Relaxed structures: amorphous Al56Ba44 oxynitride with 23% N

A learned potential made each cell by melting and quenching, and DFT then relaxed it at 0 K.

A cell of the glass, with its volume free (Al26Ba20N12O41), relaxed in r2SCAN+rVV10:
99
Lattice="11.6968 0 0 0 11.6968 0 0 0 11.6968" pbc="T T T"
O 9.283 0.162 0.025
Ba 2.066 1.726 0.058
Al 7.506 0.126 0.155
O 6.306 8.115 0.235
Ba 11.361 10.249 0.234
N 9.784 5.097 0.329
Ba 4.566 10.127 0.301
N 4.727 3.872 0.378
Al 10.009 6.891 0.549
O 7.064 1.777 0.71
O 4.352 0.947 0.933
Ba 9.535 2.543 1.202
Al 5.443 2.319 1.279
O 7.184 10.554 1.377
N 8.818 7.937 1.568
O 3.594 8.108 1.631
Al 7.191 8.775 1.617
O 11.41 7.336 1.673
Ba 0.318 4.801 1.986
O 1.227 11.613 1.968
Al 4.504 4.415 2.181
O 5.445 5.94 2.385
Al 10.235 8.265 2.649
O 2.872 4.865 2.785
Al 4.793 7.542 2.782
N 5.218 2.916 2.997
O 6.214 8.56 3.064
O 10.586 1.158 3.208
Ba 1.645 8.155 3.322
N 10.753 9.913 3.317
Al 0.052 11.521 3.282
Ba 3.416 0.978 3.442
Ba 8.333 11.631 3.524
O 10.201 4.633 3.728
Ba 7.718 6.097 3.961
O 10.277 7.489 4.308
O 3.929 7.701 4.312
Al 2.331 4.647 4.49
O 0.895 5.675 4.501
O 2.142 2.928 4.83
Al 10.869 5.845 4.82
O 0.964 0.011 4.873
Al 10.182 9.193 4.951
O 8.397 9.396 5.193
Ba 11.181 2.442 5.345
Ba 5.291 3.489 5.382
O 5.226 0.655 5.605
O 8.081 1.644 5.575
O 1.189 8.842 5.626
Ba 5.647 9.479 5.553
O 3.441 5.248 5.732
Al 4.189 6.85 5.826
O 5.946 6.859 5.907
O 7.497 4.512 5.977
Al 0.681 10.463 6.075
O 10.225 5.682 6.401
Al 6.737 0.857 6.509
N 10.593 10.131 6.509
Al 8.037 3.052 6.678
Ba 2.859 1.23 6.918
Al 8.678 9.973 6.858
N 3.491 7.748 7.27
Al 1.811 8.474 7.26
N 7.332 11.072 7.351
O 6.668 2.297 7.628
O 9.461 3.228 7.641
N 1.761 10.431 7.645
O 0.428 3.882 7.737
Al 10.539 4.626 7.71
Ba 7.547 6.427 7.708
O 9.042 8.64 8.011
Al 10.786 9.068 8.094
O 0.259 1.145 8.17
Ba 2.525 5.274 8.248
N 0.435 7.821 8.307
O 6.018 8.921 8.562
O 4.41 11.346 8.606
Al 6.113 10.712 8.733
Al 4.567 7.931 8.777
Al 0.638 11.291 8.863
Al 0.698 2.656 9.012
O 2.504 2.619 9.133
Al 2.993 10.394 9.079
Ba 9.275 1.004 9.177
O 10.301 5.516 9.202
O 10.874 10.429 9.308
O 4.967 6.352 9.476
Al 11.457 6.882 9.672
Ba 5.204 2.058 9.886
O 3.502 8.905 9.864
O 1.839 11.254 10.202
N 6.73 11.423 10.276
Ba 8.16 9.089 10.396
N 11.428 2.836 10.583
O 0.746 5.718 10.626
Al 10.914 4.581 10.666
O 10.466 7.824 10.789
Ba 3.265 6.429 11.525
Ba 6.729 5.636 11.649

A cell of the glass, with its volume free (Al27Ba21N13O42), relaxed in r2SCAN+rVV10:
103
Lattice="11.8175 0 0 0 11.8175 0 0 0 11.8175" pbc="T T T"
O 9.723 8.071 0.103
N 3.23 7.039 0.243
Al 11.259 7.242 0.221
N 8.015 11.328 0.197
O 2.779 3.481 0.53
Ba 9.471 1.549 0.687
Al 3.978 5.564 0.91
Al 3.052 1.814 1.208
O 0.674 8.209 1.259
O 3.36 10.644 1.559
Ba 0.65 10.863 1.554
Al 10.623 4.944 1.732
Al 9.081 7.95 1.721
O 4.632 1.308 1.8
O 7.428 7.365 1.751
O 6.064 10.21 1.908
Al 7.753 10.723 1.868
O 9.101 4.029 2.01
Al 2.058 4.01 2.101
Ba 6.293 3.71 2.184
O 10.271 6.688 2.317
O 9.006 9.556 2.376
Al 4.779 11.356 2.396
O 11.16 1.078 2.529
O 2.071 2.16 2.65
N 0.282 4.152 2.58
N 3.486 4.999 2.686
Al 0.351 2.368 3.144
O 7.897 0.111 3.225
Ba 0.93 6.663 3.713
Ba 6.126 8.36 3.77
Ba 9.152 2.442 4.123
O 5.973 5.441 4.138
N 4.987 11.388 4.227
Al 4.233 5.68 4.29
Ba 9.934 10.716 4.324
Al 6.62 0.368 4.519
O 6.588 2.148 4.473
Ba 3.989 2.236 4.546
O 3.75 7.38 4.642
Ba 8.745 6.462 4.825
O 0.183 2.135 4.87
Ba 2.932 10.093 5.119
O 8.276 9.025 5.275
O 11.13 6.298 5.576
O 0.3 10.923 5.625
O 3.755 4.734 5.789
Al 0.743 0.826 5.852
O 2.477 0.751 5.95
O 7.415 11.694 6.118
O 9.151 2.298 6.536
Ba 6.384 3.803 6.648
Al 8.106 10.029 6.675
Ba 11.45 3.714 7.063
N 7.575 6.281 7.094
Al 8.641 0.811 7.287
Ba 4.047 7.293 7.303
O 0.022 0.924 7.447
O 4.667 1.889 7.401
Al 2.999 4.51 7.382
N 9.562 10.948 7.363
Al 11.383 10.995 7.364
Al 2.983 1.465 7.482
O 3.484 9.707 7.619
O 2.181 2.999 7.669
O 1.863 5.836 7.706
Ba 11.419 7.275 7.813
O 7.09 9.3 7.92
Ba 5.479 11.39 8.164
Al 7.142 7.585 8.317
N 0.565 9.971 8.487
Al 8.385 5.559 8.58
O 4.245 4.775 8.68
O 2.744 0.311 8.795
O 7.768 1.28 8.759
O 10.074 5.15 8.817
Al 2.376 10.37 8.787
N 7.145 4.359 9.337
O 5.705 7.106 9.319
O 8.403 7.194 9.505
O 0.258 3.561 9.721
Al 7.811 2.711 9.846
Al 5.581 5.352 9.792
Ba 0.512 1.181 9.954
Ba 4.428 2.486 10.234
Ba 9.03 9.835 10.171
Al 10.648 4.327 10.304
Ba 1.913 5.304 10.299
Al 0.485 9.645 10.266
O 9.417 3.065 10.539
O 0.484 7.846 10.61
N 2.318 9.826 10.748
N 5.026 11.417 10.847
O 6.841 2.041 11.231
O 11.302 10.766 11.162
Al 6.533 0.311 11.459
N 5.317 5.02 11.619
Al 3.397 11.116 11.595
Ba 8.085 5.687 11.726
Ba 5.45 8.478 11.663
O 2.397 0.784 11.8
N 10.996 5.411 11.773
Al 1.976 8.234 11.811

A cell of the glass, with its volume free (Al26Ba21N12O42), relaxed in r2SCAN+rVV10:
101
Lattice="11.8388 0 0 0 11.8388 0 0 0 11.8388" pbc="T T T"
O 4.688 1.517 0.154
O 1.32 9.349 0.235
Ba 9.264 2.844 0.258
Al 0.458 3.708 0.328
Al 9.964 6.027 0.306
Al 8.551 11.482 0.325
Al 6.236 2.063 0.779
Al 2.795 10.049 0.863
N 10.911 4.707 1.178
O 10.091 11.232 1.183
Ba 1.912 6.833 1.338
N 7.416 0.736 1.411
Ba 6.196 5.471 1.382
O 8.662 6.585 1.414
Ba 5.979 9.675 1.731
O 2.297 11.509 1.827
N 0.815 2.789 1.92
Ba 9.968 8.848 2.133
Ba 3.251 2.082 2.224
O 5.802 3.046 2.21
N 3.325 9.106 2.438
Al 11.8 4.219 2.731
Ba 11.759 0.428 2.829
Al 7.383 0.27 3.191
O 0.753 5.73 3.231
Al 3.07 10.755 3.282
O 4.539 11.691 3.508
N 7.7 10.385 3.63
O 6.535 7.527 3.744
Al 5.959 3.013 3.939
O 3.996 6.454 3.906
Ba 8.9 5.618 4.029
Al 3.487 8.132 3.955
O 6.272 4.709 4.32
O 11.019 3.892 4.391
O 1.773 10.945 4.479
N 6.871 1.456 4.568
O 4.407 2.399 4.632
Al 5.586 6.33 4.62
Al 7.423 8.831 4.561
O 1.834 7.968 4.73
O 11.253 9.257 4.713
Al 0.934 6.478 4.762
Al 5.092 0.735 4.914
O 8.927 7.991 4.872
O 10.838 1.117 5.117
O 4.113 9.135 5.215
Al 1.058 9.52 5.213
Al 10.316 2.69 5.534
O 1.637 5.166 5.836
N 11.193 6.445 5.782
Ba 9.308 11.003 5.811
Al 11.761 4.724 5.948
Al 10.38 8.092 5.896
O 8.71 3.145 6.023
O 6.741 9.141 6.218
Ba 1.356 0.888 6.444
Al 7.428 1.96 6.353
O 5.545 6.511 6.381
Al 5.083 9.946 6.375
Ba 3.986 4.167 6.479
N 4.902 11.727 6.523
O 11.372 3.329 6.906
O 1.182 9.67 6.965
Al 6.219 7.808 7.348
O 8.176 0.766 7.397
O 6.032 2.512 7.352
Ba 2.759 7.259 7.383
N 10.09 9.031 7.439
O 3.25 2.04 7.7
Al 4.809 1.219 7.779
O 4.883 8.948 7.919
Al 11.532 9.954 8.003
O 11.547 11.743 8.118
Ba 10.089 1.838 8.714
O 6.997 7.262 8.786
O 3.728 5.13 9.04
Ba 2.732 10.306 9.036
Ba 7.196 11.134 9.167
Ba 6.812 4.64 9.328
O 4.961 0.504 9.411
Ba 11.581 5.379 9.497
O 0.106 9.558 9.661
N 2.065 7.385 9.949
Ba 9.207 8.26 9.863
Ba 2.897 2.75 10.078
Al 2.972 5.872 10.467
Ba 5.208 8.153 10.522
O 2.463 0.376 10.611
O 9.234 5.265 10.609
O 8.992 0.54 10.671
O 11.711 2.83 10.723
Al 0.664 8.306 10.781
Al 4.188 0.147 11.032
Ba 0.024 11.743 11.112
O 1.749 4.762 11.33
N 11.114 7.316 11.452
O 6.832 3.365 11.562
O 7.821 9.945 11.591
N 4.241 10.257 11.555
O 4.236 6.158 11.709

A cell of the glass, with its volume free (Al27Ba21N13O42), relaxed in r2SCAN+rVV10:
103
Lattice="11.854 0 0 0 11.854 0 0 0 11.854" pbc="T T T"
Ba 5.116 9.724 0.038
Ba 6.904 5.181 0.148
Al 10.772 11.318 0.123
Al 2.557 7.194 0.312
Ba 1.937 1.509 0.468
Ba 8.824 8.144 0.559
O 3.218 11.304 0.687
O 6.842 11.511 0.741
O 9.439 10.526 0.961
O 6.632 2.789 1.268
O 11.338 8.083 1.288
Al 10.794 1.476 1.545
O 11.754 11.806 1.543
O 9.144 3.977 1.708
Al 8.263 11.54 1.702
O 9.053 1.252 1.847
O 2.102 7.165 2.077
Ba 4.974 0.622 2.173
Al 8.074 2.679 2.238
O 11.629 5.45 2.251
Ba 1.539 10.096 2.341
O 3.255 2.452 2.515
Al 0.311 7.125 2.526
O 6.288 5.871 2.622
O 11.568 2.503 2.743
O 7.324 8.466 2.704
Al 10.032 5.003 2.782
Ba 2.04 4.491 3.071
O 9.183 6.48 3.086
Al 7.513 6.795 3.407
O 7.872 11.322 3.465
Ba 5.4 3.774 3.686
Ba 4.416 7.67 3.7
Al 7.669 9.657 3.911
O 3.768 10.306 3.917
N 7.695 2.418 4.04
O 0.227 7.69 4.169
O 10.16 4.248 4.42
Al 11.474 2.866 4.479
O 0.774 11.201 4.722
O 5.544 0.496 4.788
Al 7.316 0.725 4.772
Ba 2.509 0.94 4.939
O 6.219 9.492 4.935
Al 8.921 3.171 5.102
N 1.159 3.338 5.239
O 7.255 6.768 5.174
O 8.706 9.04 5.22
Al 4.915 10.705 5.212
O 10.304 2.004 5.628
Ba 10.244 6.87 5.709
Ba 1.68 9.127 5.839
N 4.258 4.481 5.889
Al 7.189 8.347 5.924
Ba 10.502 10.917 5.942
N 3.772 7.68 6.222
Al 2.586 3.836 6.322
N 7.97 0.369 6.441
O 8.451 3.361 6.786
Al 3.793 5.992 6.943
N 4.351 10.591 6.913
Al 9.056 1.695 7.086
O 2.064 5.24 7.287
O 2.75 2.385 7.371
Ba 5.465 1.999 7.454
O 6.493 8.364 7.492
Al 4.623 8.75 7.457
Ba 11.818 3.37 7.795
Ba 6.859 5.29 7.806
O 11.716 9.149 7.848
Al 8.086 11.444 8.208
O 8.783 7.012 8.354
N 4.507 6.259 8.637
Al 4.798 11.014 8.648
N 9.504 0.957 8.655
N 8.786 9.816 8.682
O 0.689 0.93 8.846
Ba 1.449 6.979 8.84
Al 7.692 8.378 8.84
Al 2.322 1.651 8.909
O 11.163 5.461 8.909
O 6.44 11.729 8.933
O 3.657 0.495 9.213
Al 10.541 9.498 9.175
N 4.425 9.251 9.303
O 6.218 3.446 9.586
Al 9.915 6.458 9.571
Al 10.982 0.668 9.758
Ba 1.883 10.444 9.758
Al 4.923 7.499 9.921
O 1.996 2.895 10.106
O 6.752 7.776 10.236
O 10.808 7.943 10.242
Ba 3.95 4.418 10.33
N 11.19 10.743 10.345
Ba 7.575 1.591 10.815
O 9.228 5.79 11.025
O 1.11 6.289 11.434
N 10.767 1.439 11.506
Ba 11.232 4.266 11.52
N 4.241 6.961 11.593
Al 0.168 7.843 11.571
O 1.704 8.707 11.572

A cell of the glass, with its volume free (Al26Ba20N12O41), relaxed in r2SCAN+rVV10:
99
Lattice="11.7413 0 0 0 11.7413 0 0 0 11.7413" pbc="T T T"
Ba 9.32 5.183 0.201
N 7.849 0.765 0.303
Al 1.576 4.581 0.338
N 4.907 5.115 0.264
Al 4.17 3.395 0.443
Al 6.91 10.933 0.353
Al 9.791 0.768 0.528
Al 3.512 6.984 0.496
O 5.12 10.772 0.485
N 10.915 11.056 0.534
Al 6.553 1.883 1.018
O 7.488 9.714 1.459
O 9.956 2.101 1.632
O 7.176 3.476 1.66
N 6.508 6.743 1.746
Al 6.007 4.892 1.809
O 9.425 7.761 1.943
Ba 1.582 10.754 1.925
O 3.71 2.714 2.065
O 1.765 4.642 2.13
Ba 0.635 7.085 2.103
N 3.378 7.725 2.2
Al 7.711 8.08 2.166
O 5.969 0.993 2.48
Al 8.758 3.06 2.549
O 9.595 4.568 2.804
Al 4.777 6.767 2.896
Ba 5.125 10.032 2.966
Al 3.169 4.095 3.108
Al 4.35 1.512 3.165
N 4.774 4.952 3.171
O 3.308 0.162 3.439
Ba 11.704 3.213 3.527
Ba 9.311 10.565 3.456
O 7.494 8.609 3.863
N 8.316 2.053 3.975
O 0.838 9.713 4.072
Al 6.718 1.284 4.166
Ba 9.303 6.593 4.389
O 5.181 7.289 4.488
O 2.463 3.465 4.582
O 5.179 2.031 4.663
O 6.936 11.436 4.873
Al 6.489 8.139 5.226
O 11.371 5.411 5.369
Ba 3.021 8.366 5.471
Al 8.729 2.729 5.573
Ba 5.725 4.774 5.615
O 10.193 9.632 5.644
Al 0.191 9.968 5.707
O 8.594 4.481 5.859
O 5.403 9.431 5.876
O 10.472 2.691 5.999
Ba 2.74 1.338 6.108
O 7.325 7.107 6.338
Al 6.179 10.913 6.347
Al 10.34 4.422 6.389
Ba 1.847 5.073 6.642
O 0.299 11.584 6.6
O 7.757 1.952 6.793
N 1.105 9.147 7.164
Ba 9.46 11.657 7.211
O 5.334 0.41 7.35
O 3.941 6.726 7.438
O 7.193 10.333 7.688
Al 6.331 1.853 7.766
Ba 10.747 7.594 7.864
O 2.334 2.952 8.031
O 5.607 3.392 8
O 10.381 4.859 8.04
Al 0.599 10.673 8.16
Ba 6.079 7.918 8.37
Ba 7.877 4.812 8.568
O 1.159 6.131 8.823
Al 6.294 11.07 9.007
O 10.715 10.259 9.073
O 6.996 0.963 9.241
Ba 11.659 2.939 9.322
Ba 3.793 4.808 9.309
Ba 2.484 8.279 9.255
O 4.668 10.356 9.371
N 1.21 11.573 9.661
Ba 3.4 1.117 9.803
O 8.444 3.269 10.319
O 9.949 0.949 10.36
Al 8.226 1.586 10.376
Al 0.456 6.087 10.443
O 7.329 6.629 10.442
Al 11.303 11.343 10.449
O 10.894 7.248 10.462
O 6.897 10.114 10.481
Al 5.109 9.603 10.921
N 4.702 7.856 11.066
Ba 9.352 8.925 11.2
O 2.654 3.362 11.329
N 11.691 4.538 11.316
O 5.275 2.178 11.627
N 1.95 6.414 11.557
Al 6.022 6.636 11.605

A cell of the glass, with its volume free (Al26Ba21N12O42), relaxed in r2SCAN+rVV10:
101
Lattice="11.8027 0 0 0 11.8027 0 0 0 11.8027" pbc="T T T"
Ba 1.431 3.251 -0.001
Ba 9.031 3.194 0.19
O 4.717 2.864 0.834
O 6.145 7.01 0.798
O 7.347 10.085 0.829
Al 5.981 1.513 0.9
Al 5.539 10.084 0.866
O 3.304 6.884 1.148
Ba 1.11 8.392 1.087
O 5.123 11.799 1.122
N 10.172 9.107 1.337
Ba 11.108 11.617 1.478
O 11.064 2.479 1.638
Al 4.836 7.455 1.785
O 7.127 2.103 2.048
Al 8.632 9.672 2.206
O 4.934 9.217 2.308
O 1.503 10.53 2.498
O 2.016 2.818 2.627
Ba 5.73 4.344 2.735
Ba 9.833 6.504 2.809
Ba 3.214 0.517 2.883
Al 0.296 3.036 2.96
O 8.989 11.173 3.147
O 11.786 4.747 3.24
Ba 2.228 5.972 3.399
O 4.984 6.926 3.484
O 8.217 8.514 3.465
Ba 9.055 1.889 3.559
O 0.413 8.136 3.686
O 7.964 4.604 3.921
Al 4.643 8.604 4.021
Al 1.46 9.535 3.968
O 2.951 8.681 4.305
O 11.71 2.108 4.416
Ba 6.58 11.423 4.763
O 6.149 2.364 5.177
Ba 10.188 9.26 5.166
O 5.582 9.218 5.315
Al 7.44 3.781 5.375
Ba 7.291 7.156 5.434
O 1.116 10.514 5.409
O 3.565 0.232 5.496
O 3.246 5.097 5.49
Ba 2.321 2.615 5.638
Ba 10.873 4.404 5.687
O 9.894 6.783 5.771
N 8.84 2.938 6.161
Ba 11.149 0.594 6.338
N 6.256 4.642 6.513
Al 2.476 11.061 6.501
Ba 2.086 7.545 6.598
O 8.39 0.022 6.712
Al 4.507 5.212 6.702
Al 5.67 2.854 6.824
Al 8.333 1.702 7.306
O 11.507 8.523 7.287
O 4.085 3.406 7.446
Al 10.613 7.012 7.394
O 0.229 5.883 7.523
O 1.599 0.374 7.603
N 8.01 8.903 7.557
O 4.342 6.644 7.677
O 2.939 9.825 7.68
N 0.369 2.944 7.881
Ba 5.403 9.006 7.935
O 6.623 1.896 7.994
Al 8.41 10.586 8.077
O 10.112 10.981 8.609
Al 0.602 4.647 8.69
Al 1.256 1.567 8.828
Ba 7.681 4.692 8.755
N 9.54 6.574 8.785
N 9.116 1.891 9.08
Al 3.436 3.614 9.091
Al 8.338 7.915 9.074
Al 10.842 2.756 9.24
Ba 0.396 9.668 9.178
O 2.21 4.825 9.384
N 7.263 11.177 9.488
Al 7.361 1.202 9.598
O 2.765 2.074 9.644
Al 10.116 0.424 9.851
O 6.94 7.029 9.885
O 4.789 4.233 9.959
Ba 4.447 11.756 10.038
N 11.737 1.246 10.094
N 11.121 4.374 10.099
Al 10.396 6.062 10.341
Ba 4.256 6.793 10.42
O 8.878 8.975 10.471
O 11.416 7.534 10.869
N 6.487 1.878 10.968
Al 8.114 10.495 11.027
Al 5.644 3.477 11.235
O 4.678 9.561 11.23
O 9.348 11.742 11.346
Al 7.366 6.376 11.543
O 6.886 4.654 11.607
Al 9.864 8.101 11.699
N 9.184 6.339 11.798
